Relaxed crystal structures

Pb2Sb2O7 (Ima2), relaxed in r2SCAN:
{"group": "Ima2", "cell": {"a": 10.47, "b": 7.903, "c": 7.505}, "sites": [["Pb", "4a", 0, 0, 0.027], ["Pb", "4b", 0.25, 0.7072, 0.2473], ["Sb", "4b", 0.25, 0.2477, 0.2657], ["Sb", "4a", 0, 0.5, 0.0136], ["O", "4b", 0.25, 0.1587, 0.0149], ["O", "8c", 0.4109, 0.7136, 0.0207], ["O", "8c", 0.3785, 0.428, 0.2128], ["O", "8c", 0.3841, 0.423, 0.8138]]}

Tl2Te2O7 (Imma), relaxed in r2SCAN:
{"group": "Imma", "cell": {"a": 7.521, "b": 10.519, "c": 8.159}, "sites": [["Tl", "4a", 0, 0, 0], ["Tl", "4c", 0.25, 0.25, 0.25], ["Te", "4b", 0, 0, 0.5], ["Te", "4d", 0.25, 0.25, 0.75], ["O", "4e", 0, 0.25, 0.836], ["O", "8h", 0, 0.0813, 0.304], ["O", "16j", 0.1942, 0.1226, 0.5845]]}

Tl2Te2O7 (P1), relaxed in r2SCAN:
{"group": "P1", "cell": {"a": 7.404, "b": 7.475, "c": 7.72, "alpha": 62.02, "beta": 62.24, "gamma": 88.94}, "sites": [["Tl", "1a", 0, 0, 0], ["Tl", "1a", 0.0022, 0.4829, 0.4733], ["Tl", "1a", 0.5258, 0.5038, 0.939], ["Tl", "1a", 0.9647, 0.0099, 0.5061], ["Te", "1a", 0.014, 0.4973, 0.9719], ["Te", "1a", 0.4521, 0.9813, 0.5217], ["Te", "1a", 0.4736, 0.9682, 0.0389], ["Te", "1a", 0.4846, 0.4704, 0.5214], ["O", "1a", 0.1685, 0.9123, 0.171], ["O", "1a", 0.1865, 0.3973, 0.7584], ["O", "1a", 0.1955, 0.7703, 0.7024], ["O", "1a", 0.2006, 0.4374, 0.0937], ["O", "1a", 0.2747, 0.1474, 0.6073], ["O", "1a", 0.4202, 0.6838, 0.2842], ["O", "1a", 0.4267, 0.0782, 0.2449], ["O", "1a", 0.5023, 0.8638, 0.8468], ["O", "1a", 0.5178, 0.2575, 0.8175], ["O", "1a", 0.5923, 0.6717, 0.556], ["O", "1a", 0.7728, 0.0333, 0.9091], ["O", "1a", 0.844, 0.5674, 0.8259], ["O", "1a", 0.8518, 0.2189, 0.1753], ["O", "1a", 0.8823, 0.625, 0.1423]]}

Hg2Sb2O7 (C2/c), relaxed in r2SCAN:
{"group": "I2/a", "cell": {"a": 10.324, "b": 7.423, "c": 7.339, "beta": 88.63}, "sites": [["Hg", "4a", 0, 0, 0], ["Hg", "4c", 0.25, 0.75, 0.25], ["Sb", "4d", 0.25, 0.25, 0.25], ["Sb", "4b", 0, 0.5, 0], ["O", "4e", 0.25, 0.1494, 0], ["O", "8f", 0.4054, 0.7386, 0.0328], ["O", "8f", 0.3959, 0.412, 0.2051], ["O", "8f", 0.369, 0.4475, 0.8128]]}

Pb2Bi2O7 (Ima2), relaxed in r2SCAN:
{"group": "Ima2", "cell": {"a": 10.921, "b": 8.085, "c": 7.844}, "sites": [["Pb", "4a", 0, 0, 0.04], ["Pb", "4b", 0.25, 0.7029, 0.2466], ["Bi", "4b", 0.25, 0.2479, 0.2718], ["Bi", "4a", 0, 0.5, 0.0202], ["O", "4b", 0.25, 0.1538, 0.0208], ["O", "8c", 0.4087, 0.7222, 0.0314], ["O", "8c", 0.376, 0.4402, 0.2246], ["O", "8c", 0.3871, 0.4285, 0.8093]]}

Pb2Bi2O7 (Cc), relaxed in r2SCAN:
{"group": "Ia", "cell": {"a": 10.926, "b": 8.081, "c": 7.852, "beta": 90.02}, "sites": [["Pb", "4a", 0.992, 0.9915, 0.04], ["Pb", "4a", 0.25, 0.7042, 0.2481], ["Bi", "4a", 0.2524, 0.2481, 0.2747], ["Bi", "4a", 0.001, 0.4966, 0.0225], ["O", "4a", 0.2666, 0.1546, 0.0239], ["O", "4a", 0.4076, 0.7239, 0.0333], ["O", "4a", 0.0901, 0.7205, 0.0337], ["O", "4a", 0.3787, 0.442, 0.2287], ["O", "4a", 0.1267, 0.4391, 0.2259], ["O", "4a", 0.3887, 0.4303, 0.8124], ["O", "4a", 0.1149, 0.4263, 0.8126]]}

Pb2Sb2O7 (Ima2), relaxed in PBEsol:
{"group": "Ima2", "cell": {"a": 10.475, "b": 7.887, "c": 7.514}, "sites": [["Pb", "4a", 0, 0, 0.026], ["Pb", "4b", 0.25, 0.7102, 0.2503], ["Sb", "4b", 0.25, 0.2478, 0.2663], ["Sb", "4a", 0, 0.5, 0.0139], ["O", "4b", 0.25, 0.1566, 0.0154], ["O", "8c", 0.4103, 0.7154, 0.0202], ["O", "8c", 0.3788, 0.4303, 0.2158], ["O", "8c", 0.3839, 0.4253, 0.8122]]}

Pb2Sb2O7 (I41md), relaxed in r2SCAN:
{"group": "I4_1md", "cell": {"a": 7.487, "c": 10.864}, "sites": [["Pb", "8b", 0, 0.2336, 0], ["Sb", "8b", 0, 0.25, 0.5134], ["O", "4a", 0, 0, 0.2019], ["O", "4a", 0, 0, 0.5749], ["O", "4a", 0, 0, 0.8322], ["O", "16c", 0.1925, 0.1928, 0.388]]}

Pb2Sb2O7 (P3121), relaxed in r2SCAN:
{"group": "P3_121", "cell": {"a": 7.486, "c": 18.985}, "sites": [["Pb", "3b", 0.8173, 0, "5/6"], ["Pb", "3a", 0.8658, 0, "1/3"], ["Pb", "6c", 0.6237, 0.1238, 0.0052], ["Sb", "3a", 0.3334, 0, "1/3"], ["Sb", "3b", 0.3203, 0, "5/6"], ["Sb", "6c", 0.5032, 0.3288, 0.1649], ["O", "6c", 0.2088, 0.2285, 0.1469], ["O", "6c", 0.5593, 0.6062, 0.2006], ["O", "6c", 0.2022, 0.6261, 0.152], ["O", "6c", 0.9391, 0.2805, 0.0674], ["O", "6c", 0.9411, 0.7878, 0.0438], ["O", "6c", 0.5562, 0.418, 0.0622], ["O", "6c", 0.5435, 0.7917, 0.0662]]}
